Relaxed point defects in Al2SiS2 (R-3m)

Each is one defect in a periodic cell, named by the atoms that it adds and removes. Nearby atoms may have rearranged, and its site needn't be the most stable one. Unless it was free, the lattice is the bulk crystal's, which may come from another functional.

One interstitial Si atom (Al28S28Si15, charge +1, atomic moments summing to 0.3 μB), relaxed in r2SCAN+rVV10:
71
Lattice="-7.3032 -6.3247 0 1.8258 -9.4871 0 -3.6516 -2.1082 18.795" pbc="T T T"
Al -3.644 -12.654 1.261
Al -5.463 -9.494 1.257
Al -1.816 -9.492 1.253
Al -7.297 -6.327 1.255
Al -3.637 -6.332 1.256
Al 0.01 -6.337 1.257
Al -1.821 -3.164 1.258
S -5.473 -11.602 2.266
S -1.823 -11.597 2.266
S -7.295 -8.437 2.255
S -3.64 -8.44 2.264
S 0.004 -8.442 2.271
S -5.468 -5.28 2.259
S -1.814 -5.275 2.261
S -5.396 -13.662 5.44
S 0.042 -10.58 5.426
S -7.244 -10.501 5.407
S -5.438 -7.373 5.433
S -1.831 -7.309 5.429
S -3.605 -10.487 5.502
S -3.622 -4.19 5.471
Al -7.256 -12.599 6.388
Al -3.606 -12.612 6.448
Al -1.759 -9.436 6.387
Al -7.261 -6.306 6.391
Al -3.654 -6.3 6.425
Al -1.774 -3.172 6.414
Al -5.458 -9.459 6.459
Si -7.333 -14.776 7.905
Si -7.304 -12.588 8.905
Si -3.634 -12.621 8.888
Si -5.47 -9.485 8.908
Si -7.244 -6.36 8.931
Si -3.701 -6.325 8.865
Si -1.791 -3.203 8.858
Si -1.87 -9.507 8.993
Si -5.459 -11.596 9.828
Si -1.774 -11.647 9.822
Si -7.325 -8.457 9.828
Si -1.885 -5.304 9.804
Si -5.485 -5.218 9.836
Si -3.69 -8.384 9.852
Si -7.292 -14.757 10.157
Al -1.857 -5.307 12.249
Al -5.509 -11.624 12.265
Al -1.844 -11.629 12.267
Al -7.351 -8.446 12.266
Al -3.693 -8.444 12.289
Al -5.51 -5.286 12.282
Al -7.334 -14.784 12.567
S -7.343 -10.574 13.215
S -3.676 -10.564 13.217
S -5.532 -7.396 13.243
S -3.676 -4.245 13.241
S -5.476 -13.702 13.322
S -9.171 -7.449 13.337
S -1.9 -7.38 13.323
S -7.303 -12.647 16.472
S -3.641 -12.643 16.467
S -9.122 -9.49 16.464
S -5.474 -9.483 16.465
S -1.825 -9.482 16.473
S -7.299 -6.319 16.471
S -3.653 -6.318 16.463
Al -7.302 -14.756 17.483
Al -9.134 -11.594 17.478
Al -5.472 -11.593 17.472
Al -1.816 -11.594 17.476
Al -7.303 -8.431 17.476
Al -3.654 -8.424 17.477
Al -5.474 -5.263 17.479

One interstitial Si atom (Al28S28Si15, charge -1, atomic moments summing to 0.3 μB), loosely relaxed in r2SCAN+rVV10:
71
Lattice="-7.3032 -6.3247 0 1.8258 -9.4871 0 -3.6516 -2.1082 18.795" pbc="T T T"
Al 0.253 -6.551 1.149
Al -3.791 -12.762 1.264
Al -5.553 -9.609 1.288
Al -1.858 -9.603 1.284
Al -3.694 -6.401 1.306
Al -1.807 -3.331 1.339
Al -7.342 -6.648 1.534
S -1.875 -11.751 2.243
S -1.816 -5.462 2.24
S -0.041 -8.593 2.339
S -3.706 -8.548 2.25
S -5.48 -11.665 2.381
S -5.519 -5.41 2.372
S -7.341 -8.721 2.552
S -1.832 -7.371 5.548
S -3.656 -4.205 5.542
S -5.484 -13.696 5.555
S -7.309 -10.549 5.577
S -3.654 -10.53 5.551
S -0.007 -10.532 5.554
S -5.481 -7.373 5.556
Al -7.314 -12.653 6.544
Al -3.656 -12.64 6.527
Al -5.485 -9.481 6.534
Al -1.834 -9.473 6.531
Al -7.31 -6.315 6.531
Al -3.657 -6.311 6.525
Al -1.836 -3.155 6.53
Si -7.306 -12.643 8.969
Si -3.654 -12.638 8.956
Si -5.481 -9.476 8.96
Si -1.829 -9.474 8.959
Si -7.309 -6.312 8.956
Si -3.657 -6.314 8.954
Si -1.833 -3.148 8.956
Si -5.484 -11.581 9.846
Si -1.838 -11.578 9.847
Si -7.315 -8.417 9.841
Si -3.662 -8.418 9.845
Si -5.489 -5.257 9.841
Si -1.838 -5.254 9.838
Si -7.314 -14.747 9.853
Al -7.306 -14.745 12.277
Al -5.48 -11.577 12.272
Al -1.835 -11.573 12.274
Al -7.312 -8.41 12.267
Al -3.662 -8.418 12.271
Al -5.487 -5.256 12.267
Al -1.834 -5.245 12.262
S -7.311 -10.518 13.237
S -1.836 -7.353 13.236
S -3.665 -4.196 13.239
S -5.484 -13.685 13.252
S -3.661 -10.52 13.261
S -9.139 -7.363 13.262
S -5.488 -7.361 13.251
S -7.184 -12.394 16.413
S -9.076 -9.495 16.374
S -1.827 -8.962 16.39
S -3.688 -6.075 16.389
S -3.603 -12.497 16.536
S -7.267 -6.175 16.5
S -5.498 -9.295 16.552
Al -7.18 -14.452 17.418
Al -9.113 -11.537 17.477
Al -5.409 -11.402 17.528
Al -7.464 -8.271 17.541
Al -3.714 -8.124 17.455
Al -5.44 -5.111 17.561
Al -3.494 -2.697 17.801
Si -8.774 -16.195 18.416

One interstitial S atom (Al28S29Si14, charge +2), loosely relaxed in r2SCAN+rVV10:
71
Lattice="-7.3032 -6.3247 0 1.8258 -9.4871 0 -3.6516 -2.1082 18.795" pbc="T T T"
Al -3.65 -12.652 1.289
Al -5.473 -9.495 1.289
Al -1.818 -9.488 1.286
Al -7.298 -6.331 1.288
Al -3.649 -6.328 1.288
Al 0.003 -6.331 1.289
Al -1.821 -3.162 1.287
S -5.479 -11.602 2.303
S -1.825 -11.596 2.297
S -7.299 -8.439 2.302
S -3.649 -8.438 2.298
S 0.006 -8.438 2.302
S -5.478 -5.274 2.3
S -1.825 -5.272 2.296
S -3.666 -10.552 5.449
S -1.798 -7.395 5.42
S 0 -10.551 5.477
S -7.309 -10.545 5.486
S -5.469 -7.368 5.456
S -3.631 -4.209 5.485
S -5.475 -13.693 5.636
Al -5.481 -9.477 6.396
Al -1.845 -9.493 6.379
Al -7.304 -6.365 6.443
Al -3.615 -6.337 6.366
Al -7.356 -12.633 6.482
Al -3.604 -12.625 6.472
Al -1.816 -3.158 6.451
Si -1.939 -9.51 8.828
Si -5.493 -9.418 8.843
Si -3.53 -6.402 8.811
Si -7.475 -12.565 8.948
Si -3.47 -12.58 8.915
Si -7.318 -6.489 8.887
Si -1.784 -3.128 8.908
S -5.495 -13.732 9.396
Si -5.304 -5.337 9.847
Si -7.489 -14.816 9.899
Si -1.69 -11.565 9.946
Si -5.452 -11.446 9.887
Si -3.667 -8.462 9.878
Si -7.272 -8.498 9.963
Si -1.96 -5.188 9.976
Al -7.344 -14.78 12.343
Al -5.472 -11.557 12.33
Al -3.649 -8.436 12.335
Al -5.419 -5.286 12.314
Al -1.796 -11.587 12.397
Al -7.291 -8.439 12.408
Al -1.859 -5.256 12.422
S -5.471 -13.709 13.162
S -7.304 -10.555 13.329
S -3.645 -10.533 13.298
S -5.457 -7.374 13.307
S -1.843 -7.381 13.315
S -9.11 -7.371 13.351
S -3.674 -4.194 13.368
S -7.303 -12.649 16.489
S -3.654 -12.645 16.495
S -9.128 -9.485 16.495
S -5.481 -9.481 16.494
S -1.828 -9.482 16.495
S -7.303 -6.317 16.489
S -3.651 -6.319 16.494
Al -7.305 -14.756 17.505
Al -9.128 -11.595 17.505
Al -5.483 -11.592 17.503
Al -1.829 -11.591 17.505
Al -7.307 -8.424 17.505
Al -3.657 -8.428 17.506
Al -5.481 -5.267 17.504

One interstitial S atom (Al28S29Si14, charge -2), relaxed in r2SCAN+rVV10:
71
Lattice="-7.3032 -6.3247 0 1.8258 -9.4871 0 -3.6516 -2.1082 18.795" pbc="T T T"
S -5.625 -11.457 0.79
Al -0.116 -6.466 1.118
Al -5.35 -9.242 1.171
Al -3.456 -6.49 1.211
Al -1.575 -9.535 1.273
Al -7.111 -6.413 1.302
Al -1.549 -3.24 1.278
Al -3.464 -12.713 1.696
S -1.439 -11.599 2.285
S -3.432 -8.564 2.288
S 0.212 -8.433 2.286
S -5.237 -5.545 2.286
S -1.72 -5.348 2.299
S -7.118 -8.478 2.398
S -4.497 -12.153 3.586
S -3.628 -4.262 5.475
S -7.327 -10.516 5.644
S -1.916 -7.321 5.632
S -5.789 -13.88 5.718
S -0.11 -10.562 5.675
S -5.612 -7.317 5.672
Al -3.825 -12.575 5.782
S -3.668 -10.227 5.771
Al -7.426 -12.621 6.64
Al -3.751 -6.281 6.579
Al -1.913 -3.191 6.581
Al -5.564 -9.397 6.671
Al -1.83 -9.37 6.709
Al -7.453 -6.386 6.729
Si -3.734 -12.651 8.556
Si -3.719 -6.307 9.007
Si -1.904 -3.165 9.01
Si -7.376 -12.64 9.051
Si -5.564 -9.485 9.077
Si -1.86 -9.467 9.102
Si -7.359 -6.352 9.125
Si -5.448 -11.659 9.781
Si -2.009 -11.66 9.753
Si -5.538 -5.138 9.782
Si -3.728 -8.404 9.907
Si -1.904 -5.262 9.917
Si -7.354 -14.733 9.976
Si -7.403 -8.463 9.969
Al -5.488 -11.648 12.222
Al -1.928 -11.635 12.192
Al -5.536 -5.219 12.225
Al -3.711 -8.421 12.313
Al -1.888 -5.291 12.327
Al -7.356 -14.749 12.372
Al -7.382 -8.466 12.354
S -3.706 -10.553 13.244
S -9.25 -7.416 13.248
S -5.554 -7.335 13.238
S -5.511 -13.706 13.322
S -7.318 -10.605 13.257
S -1.895 -7.386 13.344
S -3.714 -4.213 13.277
S -5.416 -9.567 16.28
S -9.019 -9.434 16.316
S -3.535 -6.336 16.422
S -3.507 -12.674 16.513
S -7.203 -6.317 16.603
S -8.976 -15.802 16.667
S -7.188 -12.705 16.677
Al -9.048 -11.5 17.444
Al -7.169 -8.506 17.416
Al -3.656 -8.482 17.403
Al -5.332 -11.571 17.495
Al -5.312 -5.319 17.505
Al -3.492 -2.157 17.512
Al -7.187 -14.768 17.866

One interstitial S atom (Al28S29Si14, charge +1, atomic moments summing to 0.4 μB), loosely relaxed in r2SCAN+rVV10:
71
Lattice="-7.3032 -6.3247 0 1.8258 -9.4871 0 -3.6516 -2.1082 18.795" pbc="T T T"
Al -3.652 -12.651 1.287
Al -5.472 -9.496 1.287
Al -1.817 -9.489 1.283
Al -7.301 -6.333 1.286
Al -3.647 -6.33 1.286
Al 0.003 -6.332 1.288
Al -1.822 -3.16 1.285
S -5.481 -11.602 2.298
S -1.827 -11.596 2.291
S -7.299 -8.441 2.296
S -3.648 -8.44 2.292
S 0.005 -8.439 2.298
S -5.477 -5.275 2.29
S -1.824 -5.27 2.289
S -1.805 -7.368 5.43
S -7.317 -10.505 5.5
S -3.681 -10.526 5.47
S -0.012 -10.523 5.483
S -5.477 -7.336 5.468
S -3.651 -4.172 5.52
S -5.473 -13.647 5.649
Al -1.854 -9.465 6.411
Al -5.489 -9.444 6.431
Al -3.621 -6.307 6.391
Al -7.365 -12.603 6.516
Al -3.617 -12.584 6.547
Al -7.322 -6.326 6.463
Al -1.824 -3.126 6.491
Si -1.952 -9.515 8.842
Si -3.527 -6.405 8.817
Si -5.497 -9.431 8.868
Si -7.347 -6.481 8.873
Si -1.776 -3.139 8.941
Si -7.482 -12.58 8.956
Si -3.462 -12.563 8.992
S -5.484 -13.736 9.397
Si -7.487 -14.834 9.821
Si -3.682 -8.453 9.849
Si -5.286 -5.319 9.849
Si -5.435 -11.456 9.897
Si -1.678 -11.548 9.933
Si -7.27 -8.484 9.937
Si -1.969 -5.189 9.971
Al -7.331 -14.821 12.267
Al -5.458 -11.597 12.309
Al -3.641 -8.468 12.298
Al -5.408 -5.313 12.285
Al -1.787 -11.616 12.365
Al -7.285 -8.472 12.371
Al -1.854 -5.286 12.399
S -5.474 -13.755 13.15
S -7.296 -10.586 13.318
S -3.637 -10.564 13.289
S -9.096 -7.395 13.33
S -5.451 -7.415 13.293
S -1.823 -7.418 13.282
S -3.663 -4.22 13.364
S -7.303 -12.651 16.494
S -3.652 -12.645 16.502
S -9.127 -9.485 16.501
S -5.481 -9.48 16.5
S -1.829 -9.48 16.5
S -7.301 -6.316 16.491
S -3.649 -6.319 16.496
Al -7.304 -14.757 17.505
Al -9.128 -11.595 17.506
Al -5.483 -11.591 17.503
Al -1.826 -11.589 17.505
Al -7.308 -8.421 17.505
Al -3.657 -8.426 17.507
Al -5.479 -5.269 17.504

Al in place of one S atom (Al29S27Si14, charge +1), relaxed in r2SCAN+rVV10:
70
Lattice="-7.3032 -6.3247 0 1.8258 -9.4871 0 -3.6516 -2.1082 18.795" pbc="T T T"
Al -3.589 -12.674 1.329
Al -5.413 -9.512 1.323
Al -1.766 -9.517 1.342
Al -7.226 -6.337 1.345
Al -3.583 -6.345 1.326
Al 0.066 -6.344 1.33
Al -1.759 -3.181 1.326
S -5.414 -11.619 2.332
S -7.24 -8.452 2.328
S -3.594 -8.451 2.328
S 0.06 -8.456 2.326
S -1.767 -5.288 2.342
S -1.769 -11.637 2.359
S -5.391 -5.281 2.372
Al -3.723 -4.181 5.407
S -5.663 -13.638 5.454
S -7.219 -10.539 5.455
S 0.055 -10.492 5.476
S -3.713 -10.396 5.456
S -1.836 -7.493 5.476
S -5.573 -7.384 5.479
Al -7.432 -12.62 6.445
Al -3.86 -12.518 6.353
Al -1.821 -9.556 6.437
Al -3.665 -6.469 6.387
Al -7.318 -6.217 6.435
Al -1.691 -3.113 6.381
Al -5.505 -9.438 6.462
Si -3.764 -12.582 8.842
Si -3.714 -6.28 8.841
Si -1.888 -3.146 8.84
Si -7.389 -12.599 8.895
Si -1.871 -9.481 8.877
Si -5.528 -9.446 8.902
Si -7.364 -6.273 8.877
Si -7.347 -14.744 9.846
Si -1.879 -11.632 9.822
Si -7.339 -8.406 9.834
Si -3.668 -8.443 9.842
Si -5.507 -5.238 9.822
Si -5.544 -11.586 9.889
Si -1.891 -5.26 9.873
Al -7.338 -14.756 12.286
Al -5.531 -11.593 12.32
Al -1.869 -11.616 12.268
Al -7.341 -8.438 12.283
Al -3.671 -8.437 12.286
Al -5.505 -5.264 12.267
Al -1.878 -5.263 12.307
S -9.179 -7.386 13.233
S -5.507 -7.377 13.231
S -5.51 -13.716 13.255
S -7.361 -10.531 13.278
S -3.684 -10.546 13.251
S -1.86 -7.377 13.26
S -3.704 -4.217 13.274
S -7.25 -12.662 16.546
S -9.072 -9.495 16.531
S -5.43 -9.506 16.548
S -1.77 -9.49 16.545
S -7.247 -6.335 16.521
S -3.6 -6.333 16.539
S -3.585 -12.654 16.557
Al -7.241 -14.774 17.543
Al -9.081 -11.601 17.542
Al -7.257 -8.437 17.54
Al -3.606 -8.443 17.546
Al -5.431 -5.283 17.541
Al -5.425 -11.616 17.556
Al -1.756 -11.597 17.555

Al in place of one S atom (Al29S27Si14, charge -1), relaxed in r2SCAN+rVV10:
70
Lattice="-7.3032 -6.3247 0 1.8258 -9.4871 0 -3.6516 -2.1082 18.795" pbc="T T T"
Al -3.661 -12.665 1.27
Al -3.696 -6.413 1.338
Al -0.045 -6.26 1.321
Al -5.444 -15.546 1.355
Al -5.267 -9.629 1.354
Al -1.756 -9.494 1.351
Al -2.066 -3.265 1.374
Al -7.31 -8.426 1.982
S -5.464 -11.722 2.34
S -1.926 -5.352 2.345
S -1.964 -11.567 2.367
S -3.543 -8.482 2.385
S -0.023 -8.305 2.351
S -5.377 -5.191 2.362
S -5.471 -13.702 5.534
S -7.298 -10.531 5.511
S -3.652 -10.54 5.54
S 0.009 -10.539 5.511
S -5.48 -7.379 5.513
S -1.821 -7.376 5.536
S -3.646 -4.211 5.538
Al -7.3 -12.643 6.499
Al -3.65 -12.648 6.512
Al -5.479 -9.482 6.506
Al -1.823 -9.486 6.501
Al -7.302 -6.322 6.504
Al -3.653 -6.323 6.5
Al -1.821 -3.156 6.503
Si -3.649 -12.651 8.938
Si -7.299 -12.648 8.928
Si -5.477 -9.488 8.934
Si -1.819 -9.489 8.93
Si -7.301 -6.329 8.932
Si -3.653 -6.328 8.928
Si -1.82 -3.16 8.931
Si -7.305 -14.754 9.818
Si -5.482 -11.594 9.822
Si -1.828 -11.593 9.82
Si -7.306 -8.43 9.827
Si -3.654 -8.434 9.816
Si -5.481 -5.272 9.821
Si -1.832 -5.269 9.811
Al -7.303 -14.759 12.248
Al -1.829 -11.602 12.248
Al -3.654 -8.442 12.246
Al -5.477 -5.278 12.249
Al -1.828 -5.272 12.241
Al -5.483 -11.599 12.251
Al -7.303 -8.435 12.255
S -5.477 -13.708 13.229
S -7.312 -10.543 13.231
S -3.658 -10.549 13.23
S -9.136 -7.382 13.226
S -5.476 -7.384 13.234
S -1.833 -7.379 13.221
S -3.655 -4.222 13.229
S -7.241 -12.661 16.428
S -1.858 -9.433 16.418
S -5.479 -9.489 16.545
S -7.331 -6.377 16.45
S -3.622 -12.655 16.603
S -9.16 -9.508 16.576
S -3.658 -6.284 16.581
Al -7.314 -14.767 17.471
Al -3.652 -8.407 17.539
Al -9.044 -11.646 17.568
Al -5.476 -11.609 17.56
Al -1.818 -11.489 17.572
Al -7.33 -8.452 17.551
Al -5.559 -5.309 17.59

Si in place of one Al atom (Al27S28Si15, charge -1), loosely relaxed in r2SCAN+rVV10:
70
Lattice="-7.3032 -6.3247 0 1.8258 -9.4871 0 -3.6516 -2.1082 18.795" pbc="T T T"
Si -5.479 -14.697 0.915
Al -3.821 -12.685 1.288
Al -1.825 -9.563 1.305
Al -3.633 -6.358 1.316
Al 0.17 -6.344 1.309
Al -1.795 -3.231 1.335
Al -5.554 -9.496 1.35
S -1.863 -11.67 2.25
S -7.348 -8.48 2.205
S -3.645 -8.474 2.278
S 0.02 -8.482 2.278
S -1.818 -5.351 2.298
S -5.493 -5.329 2.286
S -5.462 -11.524 2.446
S -5.475 -13.696 5.543
S -7.303 -10.536 5.543
S 0.001 -10.532 5.531
S -5.473 -7.373 5.533
S -1.82 -7.376 5.542
S -3.653 -4.212 5.537
S -3.641 -10.533 5.55
Al -7.304 -12.641 6.52
Al -3.651 -12.643 6.519
Al -5.478 -9.48 6.512
Al -1.818 -9.481 6.525
Al -7.303 -6.322 6.509
Al -3.652 -6.32 6.514
Al -1.828 -3.153 6.508
Si -7.3 -12.651 8.95
Si -3.649 -12.651 8.949
Si -5.475 -9.488 8.942
Si -7.3 -6.325 8.94
Si -3.649 -6.327 8.945
Si -1.825 -3.162 8.938
Si -1.82 -9.487 8.953
Si -7.302 -14.756 9.838
Si -5.481 -11.592 9.834
Si -1.828 -11.595 9.833
Si -7.308 -8.431 9.827
Si -3.657 -8.432 9.834
Si -5.481 -5.271 9.834
Si -1.83 -5.266 9.831
Al -7.3 -14.764 12.265
Al -5.481 -11.6 12.261
Al -1.827 -11.601 12.26
Al -7.303 -8.438 12.255
Al -3.654 -8.44 12.261
Al -5.478 -5.278 12.262
Al -1.827 -5.273 12.258
S -5.477 -13.707 13.248
S -7.308 -10.542 13.244
S -3.657 -10.549 13.243
S -9.131 -7.388 13.242
S -5.482 -7.386 13.244
S -1.829 -7.382 13.235
S -3.655 -4.22 13.244
S -1.818 -9.434 16.376
S -7.288 -12.615 16.468
S -5.458 -9.476 16.542
S -7.31 -6.328 16.485
S -3.644 -6.302 16.458
S -3.62 -12.648 16.589
S -9.146 -9.48 16.592
Al -7.324 -14.734 17.499
Al -5.485 -11.591 17.541
Al -1.824 -11.506 17.475
Al -7.292 -8.41 17.55
Al -3.603 -8.392 17.52
Al -9.129 -11.641 17.563
Al -5.477 -5.326 17.565

Si in place of one S atom (Al28S27Si15, charge -2), relaxed in r2SCAN+rVV10:
70
Lattice="-7.3032 -6.3247 0 1.8258 -9.4871 0 -3.6516 -2.1082 18.795" pbc="T T T"
Al -3.65 -12.652 1.323
Al -5.479 -9.485 1.326
Al -1.826 -9.464 1.285
Al -7.33 -6.334 1.285
Al -3.648 -6.32 1.333
Al 0.019 -6.339 1.29
Al -1.826 -3.159 1.33
S -5.476 -11.598 2.305
S -1.832 -11.564 2.282
S -7.306 -8.431 2.316
S -3.655 -8.431 2.31
S -0.007 -8.436 2.304
S -5.509 -5.285 2.28
S -1.802 -5.279 2.291
Si -3.654 -4.203 5.078
S -5.528 -13.673 5.567
S -7.245 -10.543 5.582
S -3.666 -10.456 5.587
S 0.027 -10.489 5.574
S -5.529 -7.402 5.583
S -1.812 -7.403 5.578
Al -3.54 -12.694 6.4
Al -3.674 -6.172 6.411
Al -1.938 -3.222 6.402
Al -7.327 -12.637 6.529
Al -1.813 -9.478 6.531
Al -7.306 -6.283 6.526
Al -5.484 -9.466 6.567
Si -3.661 -12.638 8.88
Si -3.651 -6.329 8.884
Si -1.818 -3.147 8.879
Si -7.315 -12.634 8.965
Si -5.475 -9.476 8.993
Si -1.825 -9.492 8.967
Si -7.292 -6.306 8.963
Si -7.309 -14.746 9.837
Si -5.473 -11.599 9.831
Si -1.834 -11.615 9.805
Si -7.328 -8.421 9.83
Si -3.648 -8.404 9.838
Si -5.457 -5.247 9.807
Si -1.858 -5.242 9.803
Al -7.308 -14.753 12.249
Al -5.478 -11.6 12.238
Al -1.831 -11.604 12.221
Al -7.313 -8.426 12.238
Al -3.65 -8.422 12.246
Al -5.473 -5.264 12.223
Al -1.837 -5.26 12.221
S -7.311 -10.539 13.24
S -3.654 -10.539 13.243
S -5.486 -7.371 13.249
S -5.477 -13.708 13.255
S -9.145 -7.379 13.252
S -1.828 -7.362 13.258
S -3.658 -4.214 13.259
S -7.308 -12.643 16.527
S -3.662 -12.65 16.491
S -9.123 -9.482 16.537
S -5.48 -9.466 16.506
S -1.814 -9.483 16.506
S -7.303 -6.315 16.535
S -3.651 -6.309 16.539
Al -7.306 -14.752 17.543
Al -9.129 -11.588 17.547
Al -5.474 -11.577 17.511
Al -1.847 -11.596 17.515
Al -7.3 -8.422 17.55
Al -3.643 -8.436 17.52
Al -5.484 -5.254 17.547

S in place of one Al atom (Al27S29Si14, charge -1), loosely relaxed in r2SCAN+rVV10:
70
Lattice="-7.3032 -6.3247 0 1.8258 -9.4871 0 -3.6516 -2.1082 18.795" pbc="T T T"
S 1.51 -9.34 0.633
Al -1.894 -9.559 1.164
Al 0.111 -6.216 1.16
Al -3.553 -12.825 1.392
Al -3.666 -6.279 1.43
Al -1.64 -3.135 1.402
Al -5.559 -9.533 1.463
S 0.065 -8.458 1.855
S -1.741 -11.57 2.235
S -1.699 -5.351 2.245
S -5.385 -11.714 2.307
S -3.612 -8.487 2.265
S -7.249 -8.713 2.63
S -5.165 -5.174 2.618
S -3.631 -10.559 5.544
S 0.019 -10.549 5.547
S -1.793 -7.402 5.543
S -5.462 -13.719 5.551
S -7.277 -10.579 5.591
S -5.444 -7.397 5.553
S -3.605 -4.218 5.58
Al -3.631 -12.667 6.517
Al -5.457 -9.503 6.527
Al -1.81 -9.507 6.524
Al -7.279 -6.343 6.511
Al -3.624 -6.338 6.518
Al -1.791 -3.168 6.541
Al -7.283 -12.677 6.551
Si -3.636 -12.669 8.948
Si -7.285 -6.347 8.945
Si -3.634 -6.342 8.947
Si -7.288 -12.678 8.973
Si -5.462 -9.506 8.954
Si -1.812 -9.504 8.951
Si -1.801 -3.171 8.963
Si -7.291 -14.787 9.844
Si -5.466 -11.611 9.839
Si -1.818 -11.61 9.833
Si -3.643 -8.446 9.835
Si -5.468 -5.287 9.834
Si -1.818 -5.282 9.837
Si -7.286 -8.444 9.851
Al -7.299 -14.788 12.264
Al -5.476 -11.616 12.261
Al -1.82 -11.613 12.255
Al -7.291 -8.451 12.274
Al -3.647 -8.446 12.257
Al -5.471 -5.289 12.26
Al -1.817 -5.284 12.258
S -5.48 -13.727 13.239
S -3.652 -10.556 13.238
S -1.823 -7.393 13.231
S -3.647 -4.23 13.241
S -7.3 -10.56 13.255
S -9.128 -7.407 13.256
S -5.47 -7.393 13.253
S -3.852 -12.631 16.345
S -1.914 -9.343 16.334
S -3.746 -6.197 16.415
S -7.497 -12.612 16.539
S -5.609 -9.397 16.534
S -7.365 -6.254 16.553
S -9.304 -9.385 16.709
Al -2.133 -11.422 17.21
Al -5.635 -11.564 17.429
Al -3.719 -8.294 17.404
Al -7.396 -14.745 17.586
Al -5.518 -5.192 17.577
Al -9.303 -11.569 17.654
Al -7.411 -8.318 17.655

S in place of one Al atom (Al27S29Si14, charge -3), loosely relaxed in r2SCAN+rVV10:
70
Lattice="-7.3032 -6.3247 0 1.8258 -9.4871 0 -3.6516 -2.1082 18.795" pbc="T T T"
S -6.652 -6.422 0.458
Al -4.219 -6.297 1.265
Al -5.768 -9.373 1.386
Al -1.887 -9.3 1.418
Al -0.12 -6.414 1.371
Al -1.853 -3.108 1.449
Al -3.709 -12.734 1.496
S -2.03 -5.317 2.057
S -5.589 -11.6 2.25
S -1.907 -11.453 2.28
S -3.883 -8.391 2.288
S -0.234 -8.319 2.516
S -0.163 -2.371 2.684
S -5.215 -4.985 2.837
S -5.454 -13.687 5.532
S -3.625 -10.53 5.53
S 0.019 -10.528 5.536
S -5.445 -7.37 5.534
S -1.813 -7.36 5.54
S -7.267 -10.557 5.558
S -3.577 -4.187 5.567
Al -7.281 -12.656 6.511
Al -3.615 -12.647 6.473
Al -5.454 -9.477 6.491
Al -1.803 -9.469 6.488
Al -7.279 -6.314 6.465
Al -3.628 -6.304 6.497
Al -1.768 -3.141 6.52
Si -7.278 -12.661 8.94
Si -3.62 -12.655 8.91
Si -5.45 -9.487 8.929
Si -1.803 -9.485 8.926
Si -7.279 -6.327 8.91
Si -3.63 -6.323 8.93
Si -1.78 -3.155 8.946
Si -7.282 -14.768 9.827
Si -5.45 -11.598 9.81
Si -1.805 -11.595 9.811
Si -7.269 -8.421 9.837
Si -3.632 -8.429 9.825
Si -5.467 -5.269 9.815
Si -1.807 -5.269 9.822
Al -5.449 -11.617 12.234
Al -1.804 -11.608 12.237
Al -5.465 -5.284 12.242
Al -1.803 -5.281 12.244
Al -7.283 -14.771 12.252
Al -7.274 -8.442 12.262
Al -3.631 -8.441 12.254
S -5.461 -13.718 13.231
S -7.271 -10.563 13.211
S -3.632 -10.557 13.218
S -9.112 -7.392 13.227
S -5.456 -7.384 13.24
S -1.806 -7.386 13.23
S -3.64 -4.23 13.212
S -9.033 -9.607 16.217
S -1.797 -9.444 16.416
S -3.663 -12.636 16.51
S -5.462 -9.489 16.45
S -3.682 -6.34 16.537
S -7.294 -6.311 16.587
S -7.298 -12.682 16.694
Al -3.498 -2.148 17.19
Al -7.355 -8.497 17.532
Al -9.192 -11.553 17.596
Al -5.469 -11.519 17.627
Al -3.652 -8.487 17.569
Al -5.456 -5.231 17.65
Al -7.318 -14.858 17.695

S in place of one Al atom (Al27S29Si14, charge -2, atomic moments summing to 0.4 μB), relaxed in r2SCAN+rVV10:
70
Lattice="-7.3032 -6.3247 0 1.8258 -9.4871 0 -3.6516 -2.1082 18.795" pbc="T T T"
S -6.36 -6.141 0.27
Al -5.784 -9.468 1.34
Al -0.067 -6.492 1.262
Al -1.873 -9.356 1.39
Al -1.901 -3.047 1.358
Al -3.735 -12.738 1.52
Al -4.248 -6.298 1.453
S -2.087 -5.358 1.709
S -3.9 -8.432 2.225
S -5.641 -11.627 2.265
S -1.919 -11.473 2.31
S -0.205 -8.355 2.441
S -0.177 -2.326 2.527
S -5.24 -4.962 2.925
S -5.452 -13.675 5.571
S -7.264 -10.538 5.585
S -3.616 -10.523 5.552
S 0.032 -10.523 5.559
S -5.434 -7.368 5.565
S -1.801 -7.35 5.562
S -3.56 -4.18 5.622
Al -7.277 -12.639 6.546
Al -3.608 -12.637 6.511
Al -5.442 -9.474 6.529
Al -1.792 -9.463 6.514
Al -7.271 -6.306 6.5
Al -3.618 -6.304 6.539
Al -1.757 -3.125 6.568
Si -3.612 -12.644 8.943
Si -1.791 -9.476 8.95
Si -7.268 -6.317 8.939
Si -7.27 -12.648 8.973
Si -5.438 -9.478 8.962
Si -3.619 -6.319 8.966
Si -1.771 -3.143 8.988
Si -7.272 -14.758 9.849
Si -5.44 -11.589 9.839
Si -1.799 -11.581 9.839
Si -5.456 -5.26 9.84
Si -7.256 -8.408 9.863
Si -3.618 -8.425 9.856
Si -1.799 -5.259 9.851
Al -7.274 -14.757 12.275
Al -5.436 -11.608 12.26
Al -1.797 -11.592 12.261
Al -7.258 -8.433 12.282
Al -3.619 -8.426 12.282
Al -5.458 -5.274 12.265
Al -1.792 -5.269 12.269
S -7.257 -10.553 13.232
S -3.624 -10.542 13.249
S -9.098 -7.383 13.247
S -3.633 -4.216 13.232
S -5.452 -13.709 13.262
S -5.447 -7.372 13.27
S -1.794 -7.37 13.256
S -9.058 -9.692 16.156
S -1.806 -9.448 16.317
S -3.66 -12.621 16.485
S -5.541 -9.507 16.519
S -3.733 -6.374 16.51
S -7.36 -6.357 16.645
S -7.315 -12.727 16.664
Al -3.484 -2.142 17.052
Al -7.481 -8.521 17.442
Al -9.213 -11.638 17.546
Al -3.644 -8.523 17.496
Al -5.503 -11.578 17.62
Al -5.487 -5.229 17.603
Al -7.398 -14.888 17.731
